Relaxed structures: Pm-3m Ti3AlC(100) on Pnma CoB(110)

4 cells of Ti3AlC(100) on 3 of CoB(110), with [011] along [1-10]; the film is strained by +0.9% and −1.1% in the plane and +0.3% along its normal. The learned potential PET-MAD placed the film on the substrate, for up to three pairs of terminations. DFT then relaxed up to 6 Å on each side of the interface, with the rest of the substrate held and the rest of the film rigid, and the same atoms of each slab alone.

The interface (12 Al, 48 B, 12 C, 48 Co and 36 Ti atoms), relaxed in r2SCAN+rVV10:
156
Lattice="0 5.9427 0 -11.6399 0 0 0 0 35.84" pbc="T T F"
B -10.247 0.105 7.038
B -6.367 0.105 7.038
B -2.487 0.105 7.038
Co -8.246 5.48 7.363
Co -4.366 5.48 7.363
Co -0.486 5.48 7.363
Co -11.118 1.758 7.787
Co -7.238 1.758 7.787
Co -3.358 1.758 7.787
B -9.187 1.217 7.884
B -5.308 1.217 7.884
B -1.427 1.217 7.884
B -11.155 3.754 8.092
B -7.275 3.754 8.092
B -3.395 3.754 8.092
Co -9.213 3.146 8.539
Co -5.333 3.146 8.539
Co -1.453 3.146 8.539
Co -10.199 5.446 8.953
Co -6.319 5.446 8.953
Co -2.439 5.446 8.953
B -8.257 4.819 9.24
B -4.377 4.819 9.24
B -0.497 4.819 9.24
B -10.162 1.551 9.479
B -6.282 1.551 9.479
B -2.402 1.551 9.479
Co -8.261 0.894 9.878
Co -4.381 0.894 9.878
Co -0.501 0.894 9.878
Co -11.158 3.268 10.198
Co -7.278 3.268 10.198
Co -3.398 3.268 10.198
B -9.217 2.632 10.565
B -5.337 2.632 10.565
B -1.457 2.632 10.565
B -11.171 5.27 10.765
B -7.291 5.27 10.765
B -3.411 5.27 10.765
Co -9.219 4.632 11.157
Co -5.338 4.632 11.157
Co -1.459 4.632 11.157
Co -10.186 1.05 11.505
Co -6.306 1.05 11.505
Co -2.426 1.05 11.505
B -8.247 0.391 11.888
B -4.367 0.391 11.888
B -0.487 0.391 11.888
B -10.187 3.077 12.058
B -6.307 3.077 12.058
B -2.427 3.077 12.058
Co -8.249 2.444 12.448
Co -0.495 2.438 12.44
Co -4.379 2.435 12.465
Co -11.158 4.778 12.806
Co -7.275 4.777 12.808
Co -3.396 4.782 12.821
B -9.22 4.148 13.176
B -5.335 4.135 13.191
B -1.472 4.13 13.184
B -11.161 0.879 13.37
B -7.268 0.889 13.381
B -3.401 0.874 13.382
Co -9.205 0.279 13.737
Co -1.458 0.242 13.772
Co -5.34 0.256 13.751
Co -2.429 2.537 14.148
Co -10.197 2.582 14.128
Co -6.301 2.571 14.189
B -0.499 1.921 14.497
B -8.242 1.954 14.511
B -4.363 1.886 14.589
B -6.333 4.631 14.607
B -10.205 4.675 14.594
B -2.424 4.602 14.653
Co -4.308 3.892 15.001
Co -8.268 4.008 15.007
Co -0.525 3.974 14.991
Co -3.435 0.273 15.516
Co -11.159 0.388 15.469
Co -7.321 0.382 15.478
B -9.232 5.746 15.783
B -5.455 5.683 15.771
B -1.473 5.665 15.864
B -11.159 2.341 15.981
B -7.337 2.365 16.067
B -3.448 2.269 16.153
Co -1.504 1.664 16.425
Co -9.21 1.795 16.415
Co -6.222 3.934 16.488
Co -10.251 4.166 16.518
Co -5.362 1.597 16.552
Co -2.402 4.029 16.703
B -4.399 4.787 16.795
B -0.403 3.425 16.97
B -8.3 3.747 17.059
Ti -3.396 0.292 18.131
Ti -0.554 5.412 18.091
Ti -9.419 0.049 18.157
Ti -6.377 5.378 18.264
Ti -4.218 3.178 18.371
C -5.269 1.282 18.471
Ti -7.08 2.376 18.458
Ti -10.059 2.921 18.513
C -8.228 4.181 18.566
C -2.411 4.347 18.581
C -11.147 1.14 18.675
Ti -1.282 2.464 18.699
Ti -5.34 1.176 20.536
Ti -8.318 4.237 20.592
Ti -2.506 4.386 20.584
Ti -11.204 1.103 20.668
Al -8.326 1.204 20.657
Al -11.273 4.167 20.703
Al -5.442 4.17 20.681
Al -2.541 1.261 20.764
C -11.239 1.226 22.718
C -5.418 1.226 22.666
Ti -6.929 2.639 22.682
Ti -1.114 2.658 22.697
Ti -9.828 2.758 22.714
Ti -4.042 2.794 22.703
C -8.319 4.185 22.689
C -2.514 4.198 22.685
Ti -6.794 5.61 22.704
Ti -9.707 5.735 22.739
Ti -3.894 5.762 22.739
Ti -0.984 5.611 22.762
Ti -11.229 1.224 24.786
Al -8.322 1.225 24.78
Ti -5.41 1.224 24.786
Al -2.502 1.225 24.78
Al -11.232 4.197 24.78
Ti -8.319 4.195 24.786
Al -5.412 4.197 24.78
Ti -2.5 4.195 24.786
C -11.234 1.222 26.863
C -5.414 1.222 26.863
Ti -9.778 2.707 26.853
Ti -6.865 2.711 26.854
Ti -3.958 2.707 26.853
Ti -1.045 2.711 26.854
C -8.324 4.194 26.863
C -2.504 4.194 26.863
Ti -9.775 5.683 26.854
Ti -6.868 5.679 26.853
Ti -3.955 5.683 26.854
Ti -1.048 5.679 26.853
Al -8.32 1.226 28.798
Al -2.5 1.226 28.798
Al -11.23 4.197 28.798
Al -5.41 4.197 28.798
Ti -11.232 1.227 28.88
Ti -5.412 1.227 28.88
Ti -8.322 4.198 28.88
Ti -2.502 4.198 28.88

The strained slab of Pm-3m Ti3AlC(100) alone (12 Al, 12 C and 36 Ti atoms), relaxed in r2SCAN+rVV10:
60
Lattice="0 5.9427 0 -11.6399 0 0 0 0 24" pbc="T T F"
C -11.266 1.214 6.716
C -5.446 1.214 6.716
C -8.356 4.186 6.716
C -2.536 4.186 6.716
Ti -9.811 2.7 7.032
Ti -6.901 2.7 7.031
Ti -3.991 2.7 7.032
Ti -1.081 2.7 7.031
Ti -9.811 5.671 7.031
Ti -6.901 5.671 7.032
Ti -3.991 5.671 7.031
Ti -1.081 5.671 7.032
Ti -11.266 1.214 8.961
Al -8.356 1.214 8.96
Ti -5.446 1.214 8.961
Al -2.536 1.214 8.96
Al -11.266 4.186 8.96
Ti -8.356 4.186 8.961
Al -5.446 4.186 8.96
Ti -2.536 4.186 8.961
C -11.266 1.214 11.042
C -5.446 1.214 11.042
C -8.356 4.186 11.042
C -2.536 4.186 11.042
Ti -9.811 2.7 11.056
Ti -6.901 2.7 11.056
Ti -3.991 2.7 11.056
Ti -1.081 2.7 11.056
Ti -9.811 5.671 11.056
Ti -6.901 5.671 11.056
Ti -3.991 5.671 11.056
Ti -1.081 5.671 11.056
Ti -11.264 1.214 13.126
Al -8.357 1.216 13.12
Ti -5.444 1.214 13.126
Al -2.537 1.216 13.12
Al -11.267 4.187 13.12
Ti -8.354 4.185 13.126
Al -5.447 4.187 13.12
Ti -2.534 4.185 13.126
C -11.269 1.212 15.203
C -5.449 1.212 15.203
Ti -9.813 2.697 15.193
Ti -6.9 2.701 15.194
Ti -3.993 2.697 15.193
Ti -1.08 2.701 15.194
C -8.359 4.184 15.203
C -2.539 4.184 15.203
Ti -9.81 5.673 15.194
Ti -6.903 5.669 15.193
Ti -3.99 5.673 15.194
Ti -1.083 5.669 15.193
Al -8.355 1.216 17.138
Al -2.535 1.216 17.138
Al -11.265 4.187 17.138
Al -5.445 4.187 17.138
Ti -11.267 1.217 17.219
Ti -5.447 1.217 17.219
Ti -8.357 4.188 17.219
Ti -2.537 4.188 17.219

The interface (12 Al, 48 B, 12 C, 48 Co and 36 Ti atoms), relaxed in r2SCAN+rVV10:
156
Lattice="0 5.9427 0 -11.6399 0 0 0 0 34.56" pbc="T T F"
Co -10.162 4.021 6.557
Co -6.282 4.021 6.557
Co -2.402 4.021 6.557
B -8.215 3.427 6.724
B -4.335 3.427 6.724
B -0.455 3.427 6.724
B -10.219 0.005 6.905
B -6.339 0.005 6.905
B -2.459 0.005 6.905
Co -8.247 5.376 7.324
Co -4.367 5.376 7.324
Co -0.487 5.376 7.324
Co -11.143 1.722 7.597
Co -7.263 1.722 7.597
Co -3.383 1.722 7.597
B -9.219 1.132 7.826
B -5.339 1.132 7.826
B -1.459 1.132 7.826
B -11.138 3.726 8.198
B -7.258 3.726 8.198
B -3.378 3.726 8.198
Co -9.185 3.071 8.549
Co -5.306 3.071 8.549
Co -1.426 3.071 8.549
Co -10.182 5.479 8.951
Co -6.302 5.479 8.951
Co -2.422 5.479 8.951
B -8.233 4.836 9.288
B -4.353 4.836 9.288
B -0.473 4.836 9.288
B -10.188 1.536 9.433
B -6.308 1.536 9.433
B -2.428 1.536 9.433
Co -8.253 0.907 9.835
Co -4.373 0.907 9.835
Co -0.493 0.907 9.835
Co -11.156 3.249 10.211
Co -7.276 3.249 10.211
Co -3.396 3.249 10.211
B -9.227 2.594 10.588
B -5.348 2.594 10.588
B -1.467 2.594 10.588
B -11.159 5.282 10.769
B -7.279 5.282 10.769
B -3.399 5.282 10.769
Co -9.206 4.636 11.132
Co -5.326 4.636 11.132
Co -1.446 4.636 11.132
Co -10.194 1.025 11.512
Co -6.314 1.025 11.512
Co -2.434 1.025 11.512
B -8.249 0.4 11.896
B -4.383 0.396 11.906
B -0.511 0.393 11.874
B -10.192 3.1 12.027
B -6.309 3.083 12.059
B -2.445 3.093 12.06
Co -8.252 2.447 12.421
Co -4.377 2.445 12.444
Co -0.514 2.458 12.402
Co -11.161 4.803 12.841
Co -7.26 4.784 12.842
Co -3.399 4.794 12.857
B -9.217 4.173 13.178
B -5.339 4.157 13.217
B -1.475 4.175 13.209
B -11.153 0.869 13.302
B -7.272 0.859 13.383
B -3.391 0.863 13.37
Co -9.189 0.226 13.735
Co -1.509 0.225 13.818
Co -5.31 0.237 13.851
Co -10.189 2.594 14.003
Co -6.348 2.593 14.086
Co -2.436 2.597 14.114
B -0.487 1.935 14.349
B -8.238 1.924 14.478
B -4.285 1.899 14.501
B -6.344 4.544 14.745
B -10.132 4.584 14.755
B -2.417 4.598 14.818
Co -8.275 3.898 15.08
Co -4.386 3.889 15.069
Co -0.47 3.952 15.059
Co -11.129 0.26 15.313
Co -7.38 0.261 15.511
B -11.145 2.272 15.736
Co -3.411 0.071 15.959
B -5.497 5.442 15.984
B -1.294 5.655 15.984
Co -5.39 1.633 16.055
Co -1.385 1.807 16.118
B -7.302 2.304 16.088
B -3.437 2.289 16.136
Co -9.325 1.875 16.159
B -9.282 5.594 16.2
Ti -2.115 3.954 17.322
Ti -10.798 3.726 17.383
Ti -7.743 4.166 17.44
Ti -4.852 3.646 17.518
C -6.543 2.399 17.581
Ti -11.137 0.757 17.705
C -9.476 5.299 17.793
C -3.629 5.305 17.834
C -0.802 2.388 17.854
Ti -5.339 0.557 18.02
Ti -8.17 1.043 17.958
Ti -2.385 0.981 18.046
Ti -6.602 2.484 19.802
Ti -9.603 5.229 19.843
Al -9.579 2.361 19.912
Ti -0.784 2.474 19.869
Ti -3.703 5.144 19.883
Al -0.824 5.331 19.904
Al -3.771 2.344 19.974
Al -6.723 5.312 19.964
Ti -5.252 0.808 21.922
Ti -8.167 0.914 21.918
Ti -2.32 0.893 21.913
C -6.664 2.336 21.918
C -0.836 2.342 21.944
C -9.565 5.326 21.933
Ti -11.058 0.823 21.969
Ti -10.97 3.791 21.996
Ti -5.158 3.779 21.991
Ti -8.063 3.884 21.975
Ti -2.237 3.878 21.992
C -3.748 5.324 21.951
Al -9.565 2.346 24.023
Ti -6.652 2.344 24.029
Al -3.745 2.346 24.023
Ti -0.832 2.344 24.029
Ti -9.562 5.316 24.029
Al -6.655 5.317 24.023
Ti -3.742 5.316 24.029
Al -0.835 5.317 24.023
Ti -11.017 0.861 26.097
Ti -8.11 0.857 26.096
Ti -5.197 0.861 26.097
Ti -2.291 0.857 26.096
C -6.657 2.343 26.107
C -0.837 2.343 26.107
Ti -11.02 3.828 26.096
Ti -8.107 3.832 26.097
Ti -5.2 3.828 26.096
Ti -2.287 3.832 26.097
C -9.566 5.314 26.107
C -3.746 5.314 26.107
Al -9.563 2.347 28.041
Al -3.743 2.347 28.041
Al -6.653 5.318 28.041
Al -0.833 5.318 28.041
Ti -6.654 2.347 28.123
Ti -0.834 2.347 28.123
Ti -9.564 5.319 28.123
Ti -3.744 5.319 28.123

The interface (12 Al, 48 B, 12 C, 48 Co and 36 Ti atoms), relaxed in r2SCAN+rVV10:
156
Lattice="0 5.9427 0 -11.6399 0 0 0 0 34.56" pbc="T T F"
Co -10.162 4.021 6.526
Co -6.282 4.021 6.526
Co -2.402 4.021 6.526
B -8.215 3.427 6.693
B -4.335 3.427 6.693
B -0.455 3.427 6.693
B -10.219 0.005 6.874
B -6.339 0.005 6.874
B -2.459 0.005 6.874
Co -8.247 5.376 7.294
Co -4.367 5.376 7.294
Co -0.487 5.376 7.294
Co -11.143 1.722 7.566
Co -7.263 1.722 7.566
Co -3.383 1.722 7.566
B -9.219 1.132 7.795
B -5.339 1.132 7.795
B -1.459 1.132 7.795
B -11.138 3.726 8.168
B -7.258 3.726 8.168
B -3.378 3.726 8.168
Co -9.185 3.071 8.518
Co -5.306 3.071 8.518
Co -1.426 3.071 8.518
Co -10.182 5.479 8.92
Co -6.302 5.479 8.92
Co -2.422 5.479 8.92
B -8.233 4.836 9.257
B -4.353 4.836 9.257
B -0.473 4.836 9.257
B -10.188 1.536 9.402
B -6.308 1.536 9.402
B -2.428 1.536 9.402
Co -8.253 0.907 9.805
Co -4.373 0.907 9.805
Co -0.493 0.907 9.805
Co -11.156 3.249 10.18
Co -7.276 3.249 10.18
Co -3.396 3.249 10.18
B -9.227 2.594 10.557
B -5.348 2.594 10.557
B -1.467 2.594 10.557
B -11.159 5.282 10.738
B -7.279 5.282 10.738
B -3.399 5.282 10.738
Co -9.206 4.636 11.101
Co -5.326 4.636 11.101
Co -1.446 4.636 11.101
Co -10.194 1.025 11.482
Co -6.314 1.025 11.482
Co -2.434 1.025 11.482
B -0.491 0.396 11.839
B -8.237 0.399 11.862
B -4.388 0.394 11.852
B -10.18 3.084 12.02
B -2.445 3.092 12.012
B -6.32 3.094 12.052
Co -8.248 2.447 12.426
Co -4.399 2.466 12.404
Co -0.506 2.453 12.391
Co -11.136 4.769 12.775
Co -7.27 4.779 12.847
Co -3.405 4.786 12.816
B -1.458 4.142 13.138
B -9.195 4.139 13.195
B -5.343 4.149 13.224
B -11.164 0.87 13.292
B -3.402 0.89 13.277
B -7.272 0.892 13.364
Co -1.435 0.207 13.667
Co -9.212 0.252 13.696
Co -5.353 0.238 13.751
Co -10.199 2.591 14.053
Co -2.437 2.587 14.058
Co -6.336 2.617 14.162
B -0.533 1.91 14.402
B -4.366 1.961 14.406
B -8.251 1.962 14.52
B -10.187 4.572 14.666
B -2.38 4.579 14.688
B -6.279 4.608 14.806
Co -0.488 3.936 14.999
Co -4.315 3.971 15.127
Co -8.238 3.963 15.248
Co -11.207 0.279 15.338
Co -3.339 0.311 15.252
Co -7.266 0.352 15.474
B -9.25 5.685 15.634
B -11.232 2.295 15.816
B -3.38 2.303 15.859
B -1.431 5.58 15.873
B -5.242 5.653 15.873
B -7.331 2.292 16.13
Co -9.397 1.789 16.199
Co -5.251 1.79 16.199
Co -1.502 1.843 16.276
Ti -5.92 3.765 17.415
Ti -11.595 3.758 17.507
Ti -3.163 0.45 17.571
Al -2.918 3.516 17.609
Ti -8.636 0.304 17.747
Al -11.55 0.656 17.676
Al -8.68 3.462 17.744
Al -5.958 0.471 17.931
Ti -1.488 2.023 19.524
C -2.944 0.539 19.646
C -5.856 3.485 19.592
C -0.028 3.496 19.611
Ti -1.509 4.971 19.617
Ti -4.411 2.019 19.674
Ti -10.178 2.056 19.686
Ti -4.379 4.943 19.721
Ti -10.244 5.016 19.702
C -8.763 0.538 19.774
Ti -7.294 2.005 19.806
Ti -7.329 4.939 19.802
Ti -2.92 0.519 21.746
Ti -5.822 3.475 21.748
Ti -0.049 3.509 21.732
Ti -8.803 0.526 21.805
Al -5.838 0.518 21.779
Al -0.055 0.544 21.751
Al -8.776 3.499 21.796
Al -2.923 3.484 21.75
C -8.765 0.524 23.84
C -2.945 0.524 23.84
Ti -10.218 2.011 23.831
Ti -7.309 2.009 23.829
Ti -4.398 2.011 23.831
Ti -1.489 2.009 23.829
C -5.855 3.496 23.84
C -0.035 3.496 23.84
Ti -10.219 4.98 23.829
Ti -7.308 4.983 23.831
Ti -4.399 4.98 23.829
Ti -1.488 4.983 23.831
Ti -8.764 0.525 25.898
Al -5.853 0.527 25.927
Ti -2.944 0.525 25.898
Al -0.033 0.527 25.927
Al -8.763 3.498 25.927
Ti -5.854 3.497 25.898
Al -2.943 3.498 25.927
Ti -0.034 3.497 25.898
Ti -10.217 2.009 27.824
Ti -7.308 2.011 27.825
Ti -4.397 2.009 27.824
Ti -1.488 2.011 27.825
Ti -10.218 4.982 27.825
Ti -7.307 4.981 27.824
Ti -4.398 4.982 27.825
Ti -1.487 4.981 27.824
C -8.762 0.525 28.114
C -2.942 0.525 28.114
C -5.852 3.497 28.114
C -0.032 3.497 28.114

The strained slab of Pm-3m Ti3AlC(100) alone (12 Al, 12 C and 36 Ti atoms), relaxed in r2SCAN+rVV10:
60
Lattice="0 5.9427 0 -11.6399 0 0 0 0 24" pbc="T T F"
Ti -8.785 0.517 6.746
Ti -2.965 0.517 6.746
Ti -5.875 3.488 6.746
Ti -0.055 3.488 6.746
Al -5.875 0.516 6.855
Al -0.055 0.516 6.855
Al -8.785 3.488 6.855
Al -2.965 3.488 6.855
C -8.785 0.516 8.788
C -2.965 0.516 8.788
Ti -10.24 2.002 8.802
Ti -7.33 2.002 8.802
Ti -4.42 2.002 8.802
Ti -1.51 2.002 8.802
C -5.875 3.488 8.788
C -0.055 3.488 8.788
Ti -10.24 4.973 8.802
Ti -7.33 4.974 8.802
Ti -4.42 4.973 8.802
Ti -1.51 4.974 8.802
Ti -8.785 0.516 10.86
Al -5.875 0.516 10.878
Ti -2.965 0.516 10.86
Al -0.055 0.516 10.878
Al -8.785 3.488 10.878
Ti -5.875 3.488 10.86
Al -2.965 3.488 10.878
Ti -0.055 3.488 10.86
C -8.786 0.516 12.946
C -2.966 0.516 12.946
Ti -10.239 2.003 12.936
Ti -7.33 2.001 12.935
Ti -4.419 2.003 12.936
Ti -1.51 2.001 12.935
C -5.876 3.488 12.946
C -0.056 3.488 12.946
Ti -10.24 4.972 12.935
Ti -7.329 4.975 12.936
Ti -4.42 4.972 12.935
Ti -1.509 4.975 12.936
Ti -8.785 0.517 15.003
Al -5.874 0.519 15.032
Ti -2.965 0.517 15.003
Al -0.054 0.519 15.032
Al -8.784 3.49 15.032
Ti -5.875 3.488 15.003
Al -2.964 3.49 15.032
Ti -0.055 3.488 15.003
Ti -10.238 2.001 16.93
Ti -7.329 2.003 16.931
Ti -4.418 2.001 16.93
Ti -1.509 2.003 16.931
Ti -10.239 4.974 16.931
Ti -7.328 4.972 16.93
Ti -4.419 4.974 16.931
Ti -1.508 4.972 16.93
C -8.783 0.517 17.219
C -2.963 0.517 17.219
C -5.873 3.489 17.219
C -0.053 3.489 17.219
